Relaxed structures from a DFT study of Sc on Ga's site at the I1 stacking fault on (0001) in GaN (P63mc)

They can include metastable forms and reference structures, such as a clean host or a free molecule. Learned potentials proposed many of the starting structures, and made any amorphous part.

A guest at one site (Ga107N108Sc), relaxed in r2SCAN:
216
Lattice="9.551 -5.5143 0 0 11.0286 0 -1.5918 0.9191 23.3344" pbc="T T T"
Ga 7.957 -2.756 0.002
Ga 0 0 -0.002
Ga 3.183 -0.01 0.017
Ga 6.366 0 -0.002
Ga 9.548 0.001 0.002
Ga 1.583 2.762 0.017
Ga 4.783 2.762 0.017
Ga 7.961 2.758 0.002
Ga 3.183 5.513 -0.002
Ga 6.37 5.515 0.002
Ga 1.592 8.268 0.002
Ga 4.775 8.268 0.002
N 7.958 -2.757 1.954
N 0 0 1.952
N 3.183 -0.008 1.966
N 6.366 0 1.952
N 1.584 2.761 1.966
N 4.782 2.761 1.966
N 7.96 2.758 1.954
N -0.002 5.515 1.954
N 3.183 5.513 1.952
N 6.368 5.515 1.954
N 1.592 8.27 1.954
N 4.775 8.27 1.954
Ga 6.367 -3.677 2.593
Ga 4.777 -0.922 2.597
Ga 7.958 -0.919 2.593
Ga -0.004 1.837 2.597
Ga 3.183 1.838 2.587
Ga 6.37 1.837 2.597
Ga 1.59 4.598 2.597
Ga 4.776 4.598 2.597
Ga 7.96 4.595 2.593
Ga 0 7.352 2.593
Ga 3.183 7.351 2.593
Ga 1.589 10.107 2.597
N 6.367 -3.676 4.545
N 4.777 -0.92 4.548
N 7.959 -0.919 4.545
N -0.002 1.837 4.548
N 3.183 1.838 4.543
N 6.369 1.837 4.548
N 1.592 4.597 4.548
N 4.775 4.597 4.548
N 7.959 4.595 4.545
N 0 7.352 4.545
N 3.183 7.352 4.545
N 1.59 10.108 4.548
Ga 7.958 -2.757 5.185
Ga 3.183 0 5.183
Ga 6.368 -0.001 5.187
Ga 1.592 2.757 5.183
Ga 4.775 2.757 5.183
Ga 7.959 2.757 5.185
Ga -0.001 5.514 5.185
Ga 3.183 5.515 5.187
Ga 6.368 5.514 5.186
Ga 1.591 8.27 5.186
Ga 4.775 8.27 5.185
Ga -0.001 11.028 5.187
N 4.775 -2.758 7.137
N 7.959 -2.757 7.137
N 0 0 7.138
N 3.183 0 7.135
N 6.367 0 7.138
N 1.592 2.757 7.136
N 4.775 2.757 7.135
N 7.959 2.757 7.137
N -0.001 5.514 7.137
N 3.183 5.514 7.138
N 6.367 5.514 7.137
N 1.592 8.271 7.137
Ga 6.367 -3.676 7.776
Ga 1.592 -0.919 7.775
Ga 4.775 -0.919 7.775
Ga 7.959 -0.919 7.776
Ga 0 1.838 7.776
Ga 3.183 1.838 7.775
Ga 6.367 1.838 7.775
Ga 1.591 4.594 7.776
Ga 4.775 4.595 7.775
Ga 7.959 4.595 7.776
Ga 0 7.352 7.776
Ga 3.183 7.352 7.776
N 6.368 -3.676 9.727
N 1.592 -0.919 9.727
N 4.774 -0.919 9.727
N 7.959 -0.919 9.727
N 0 1.838 9.728
N 3.183 1.838 9.728
N 6.366 1.838 9.727
N 1.592 4.594 9.728
N 4.775 4.595 9.727
N 7.96 4.595 9.728
N 0 7.351 9.727
N 3.184 7.351 9.728
Ga 4.775 -2.757 10.363
Ga 7.96 -2.757 10.365
Ga 0.001 0 10.365
Ga 3.183 0 10.365
Ga 6.367 0 10.362
Ga 1.592 2.757 10.366
Ga 4.775 2.757 10.365
Ga 7.959 2.757 10.363
Ga 0 5.513 10.365
Ga 3.184 5.513 10.365
Ga 6.367 5.514 10.363
Ga 1.592 8.271 10.363
N 4.775 -2.757 12.316
N 7.96 -2.757 12.319
N 0.001 0 12.319
N 3.182 0 12.319
N 6.367 0 12.315
N 1.592 2.757 12.32
N 4.774 2.758 12.319
N 7.959 2.757 12.316
N -0.001 5.513 12.319
N 3.184 5.513 12.319
N 6.367 5.514 12.315
N 1.592 8.271 12.315
Ga 6.366 -1.838 12.957
Ga 1.592 0.92 12.964
Ga 4.776 0.918 12.957
Ga 7.958 0.919 12.957
Ga 0.001 3.675 12.964
Ga 3.182 3.675 12.964
Ga 6.368 3.677 12.957
Ga 1.592 6.434 12.957
Ga 4.776 6.433 12.957
Ga 7.958 6.433 12.957
Ga 0 9.189 12.957
Ga 3.183 9.189 12.957
N 6.366 -1.837 14.908
N 1.591 0.921 14.919
N 4.777 0.918 14.907
N 7.957 0.919 14.908
N 0.001 3.675 14.919
N 3.182 3.675 14.919
N 6.368 3.677 14.908
N 1.591 6.435 14.907
N 4.777 6.434 14.908
N 7.957 6.432 14.907
N 0 9.188 14.908
N 3.183 9.188 14.908
Ga 4.775 -2.757 15.548
Ga 7.954 -2.76 15.545
Ga 3.188 -0.003 15.545
Ga 4.78 2.755 15.545
Ga 7.959 2.757 15.548
Ga -0.001 5.519 15.545
Ga 3.184 5.519 15.545
Ga -0.005 11.025 15.545
Ga 6.367 -0.001 15.55
Ga 1.592 2.757 15.568
Ga 6.367 5.514 15.55
Ga 1.592 8.272 15.55
N 4.775 -2.757 17.498
N 7.947 -2.762 17.494
N 3.193 -0.008 17.494
N 6.368 -0.001 17.503
N 1.592 2.757 17.539
N 4.787 2.752 17.494
N 7.959 2.757 17.498
N -0.002 5.526 17.494
N 3.185 5.526 17.494
N 6.367 5.514 17.503
N 1.592 8.272 17.503
N -0.01 11.02 17.494
Ga 7.959 -4.596 18.143
Ga 6.361 -1.837 18.143
Ga 1.591 0.886 18.127
Ga 4.775 0.919 18.143
Ga 7.955 0.923 18.143
Ga -0.029 3.692 18.127
Ga 3.212 3.692 18.127
Ga 6.373 3.677 18.143
Ga 1.591 6.433 18.143
Ga 4.779 6.437 18.143
Ga -0.002 9.185 18.143
Ga 3.185 9.185 18.143
N 7.964 -4.593 20.098
N 6.344 -1.831 20.095
N 1.591 0.803 20.062
N 4.77 0.922 20.098
N 7.941 0.935 20.095
N -0.101 3.734 20.062
N 3.284 3.734 20.062
N 6.39 3.683 20.095
N 1.591 6.427 20.098
N 4.793 6.449 20.095
N -0.005 9.167 20.095
N 3.189 9.167 20.095
Ga 4.775 -2.757 20.744
Ga 7.926 -2.749 20.737
Ga 3.193 -0.033 20.737
Ga 6.363 0.002 20.738
Sc 1.592 2.757 20.698
Ga 4.808 2.765 20.737
Ga 7.959 2.757 20.744
Ga -0.024 5.538 20.737
Ga 3.207 5.538 20.737
Ga 6.371 5.516 20.738
Ga 1.592 8.266 20.738
Ga -0.01 10.995 20.737
N 4.775 -2.757 22.697
N 7.956 -2.756 22.693
N 3.184 -0.004 22.693
N 6.366 0 22.692
N 4.779 2.758 22.693
N 7.959 2.757 22.697
N -0.003 5.516 22.693
N 3.186 5.516 22.693
N 6.368 5.514 22.692
N 1.592 8.27 22.692
N -0.001 11.025 22.693
N 1.592 2.757 22.769

A guest at one site (Ga107N108Sc), relaxed in r2SCAN:
216
Lattice="9.551 -5.5143 0 0 11.0286 0 -1.5918 0.9191 23.3344" pbc="T T T"
Ga 6.367 0 0.002
Ga 3.183 5.514 0.002
N 4.776 -2.758 1.95
N 4.774 2.756 1.95
N 0 5.515 1.95
N 7.958 -2.754 1.951
N 0 0 2.026
N 3.187 -0.002 1.951
N 6.367 0 1.954
N 1.592 2.76 1.951
N 7.956 2.754 1.951
N 3.183 5.514 1.954
N 6.364 5.513 1.951
N 1.594 8.269 1.951
Ga 6.368 -3.677 2.59
Ga 1.6 -0.924 2.61
Ga 4.777 -0.921 2.594
Ga 7.959 -0.917 2.594
Ga 0 1.847 2.609
Ga 3.183 1.837 2.59
Ga 6.365 1.837 2.594
Ga 1.591 4.598 2.594
Ga 4.773 4.593 2.594
Ga 7.951 4.59 2.61
Ga 0 7.353 2.59
Ga 3.186 7.351 2.594
N 6.368 -3.677 4.544
N 4.776 -0.92 4.546
N 7.959 -0.918 4.546
N 3.183 1.837 4.544
N 6.366 1.837 4.546
N 1.592 4.596 4.546
N 4.774 4.594 4.546
N 0 7.353 4.544
N 3.185 7.351 4.546
N 1.599 -0.923 4.558
N 0 1.846 4.558
N 7.952 4.591 4.558
Ga 4.776 -2.758 5.185
Ga 7.957 -2.755 5.19
Ga 0 0 5.179
Ga 3.187 0 5.19
Ga 6.367 0 5.186
Ga 1.594 2.759 5.19
Ga 4.774 2.756 5.185
Ga 7.958 2.754 5.19
Ga 0 5.515 5.185
Ga 3.183 5.514 5.186
Ga 6.364 5.515 5.19
Ga 1.593 8.268 5.19
N 4.775 -2.757 7.137
N 7.957 -2.757 7.14
N 0 0 7.135
N 3.185 0.001 7.14
N 6.367 0 7.137
N 1.593 2.758 7.14
N 4.775 2.757 7.137
N 7.959 2.755 7.14
N 0 5.514 7.137
N 3.183 5.514 7.137
N 6.366 5.515 7.14
N 1.592 8.269 7.14
Ga 6.366 -3.676 7.779
Ga 1.591 -0.919 7.775
Ga 4.776 -0.92 7.778
Ga 7.959 -0.919 7.778
Ga 0 1.837 7.775
Ga 3.184 1.838 7.779
Ga 6.367 1.837 7.778
Ga 1.592 4.596 7.778
Ga 4.775 4.595 7.778
Ga 7.959 4.595 7.775
Ga 0 7.351 7.779
Ga 3.184 7.352 7.778
N 6.367 -3.676 9.73
N 1.591 -0.919 9.728
N 4.775 -0.92 9.729
N 7.959 -0.919 9.729
N 0 1.838 9.728
N 3.184 1.838 9.73
N 6.367 1.838 9.729
N 1.592 4.595 9.729
N 4.775 4.595 9.729
N 7.959 4.595 9.728
N 0 7.352 9.73
N 3.184 7.352 9.729
Ga 4.776 -2.758 10.367
Ga 7.959 -2.758 10.366
Ga 0 0 10.365
Ga 3.183 0 10.365
Ga 6.367 -0.001 10.366
Ga 1.591 2.757 10.366
Ga 4.776 2.757 10.366
Ga 7.959 2.757 10.366
Ga 0 5.514 10.366
Ga 3.184 5.514 10.366
Ga 6.368 5.514 10.366
Ga 1.591 8.272 10.365
N 4.776 -2.758 12.32
N 7.959 -2.758 12.32
N -0.001 0 12.319
N 3.183 0 12.319
N 6.367 -0.001 12.319
N 1.591 2.757 12.32
N 4.776 2.757 12.32
N 7.959 2.758 12.32
N 0 5.513 12.32
N 3.184 5.514 12.319
N 6.368 5.514 12.32
N 1.591 8.272 12.319
Ga 7.959 -4.596 12.962
Ga 3.183 -1.838 12.959
Ga 6.368 -1.839 12.962
Ga 1.591 0.918 12.961
Ga 4.775 0.919 12.959
Ga 7.959 0.919 12.959
Ga -0.001 3.676 12.962
Ga 3.183 3.676 12.959
Ga 6.367 3.677 12.962
Ga 1.592 6.433 12.959
Ga 4.776 6.433 12.962
Ga 0 9.191 12.961
N 7.959 -4.595 14.915
N 3.183 -1.838 14.91
N 6.368 -1.839 14.914
N 1.59 0.918 14.913
N 4.775 0.919 14.91
N 7.959 0.919 14.91
N -0.002 3.675 14.914
N 3.183 3.676 14.91
N 6.367 3.677 14.914
N 1.592 6.433 14.91
N 4.776 6.432 14.914
N 0 9.192 14.913
Ga 4.775 -2.757 15.549
Ga 3.184 -0.001 15.549
Ga 6.367 0.001 15.549
Ga 1.592 2.757 15.549
Ga 4.774 2.757 15.549
Ga 7.959 2.756 15.549
Ga -0.001 5.515 15.549
Ga 3.183 5.513 15.549
Ga 1.592 8.271 15.549
Ga 7.959 -2.759 15.556
Ga -0.002 0.001 15.555
Ga 6.368 5.515 15.556
N 4.773 -2.756 17.499
N 7.959 -2.759 17.511
N -0.002 0.001 17.511
N 3.185 -0.001 17.5
N 6.367 0.002 17.5
N 1.593 2.758 17.499
N 4.773 2.756 17.5
N 7.959 2.755 17.499
N -0.001 5.516 17.5
N 3.182 5.513 17.5
N 6.369 5.515 17.511
N 1.593 8.271 17.5
Ga 3.183 -1.838 18.142
Ga 6.363 -1.835 18.137
Ga 1.596 0.921 18.137
Ga 4.775 0.919 18.14
Ga 7.959 0.918 18.142
Ga 0.004 3.679 18.137
Ga 3.184 3.676 18.142
Ga 6.367 3.671 18.137
Ga 1.592 6.433 18.14
Ga 4.771 6.435 18.137
Ga 0 9.185 18.137
Ga 7.959 -4.595 18.16
N 7.959 -4.595 20.131
N 3.183 -1.838 20.095
N 6.358 -1.831 20.086
N 1.603 0.923 20.086
N 4.775 0.919 20.09
N 7.959 0.918 20.095
N 0.009 3.684 20.086
N 3.184 3.676 20.095
N 6.365 3.664 20.086
N 1.591 6.433 20.09
N 4.764 6.437 20.086
N 0.002 9.178 20.086
Ga 4.775 -2.757 20.735
Ga 7.959 -2.724 20.719
Ga 0.028 -0.017 20.719
Ga 3.189 -0.001 20.735
Ga 6.365 0.005 20.735
Ga 1.592 2.757 20.735
Ga 4.772 2.753 20.735
Ga 7.959 2.757 20.735
Ga 0.002 5.519 20.735
Ga 3.178 5.513 20.735
Ga 6.338 5.498 20.719
Ga 1.595 8.267 20.735
N 4.78 -2.76 22.69
N 7.959 -2.641 22.654
N 0.1 -0.058 22.654
N 3.206 -0.007 22.688
N 6.362 0.023 22.688
N 4.758 2.741 22.688
N 1.587 2.754 22.69
N 7.959 2.763 22.69
N 0.005 5.537 22.688
N 3.161 5.507 22.688
N 6.266 5.456 22.654
N 1.609 8.255 22.688
Sc 7.959 -4.596 23.29
Ga 3.188 -1.841 23.33
Ga 6.358 -1.806 23.329
Ga 1.624 0.91 23.329
Ga 0.009 3.709 23.329
Ga 3.179 3.673 23.33
Ga 6.343 3.651 23.329
Ga -1.592 6.438 23.33
Ga 4.742 6.425 23.329
Ga 0.023 9.166 23.329
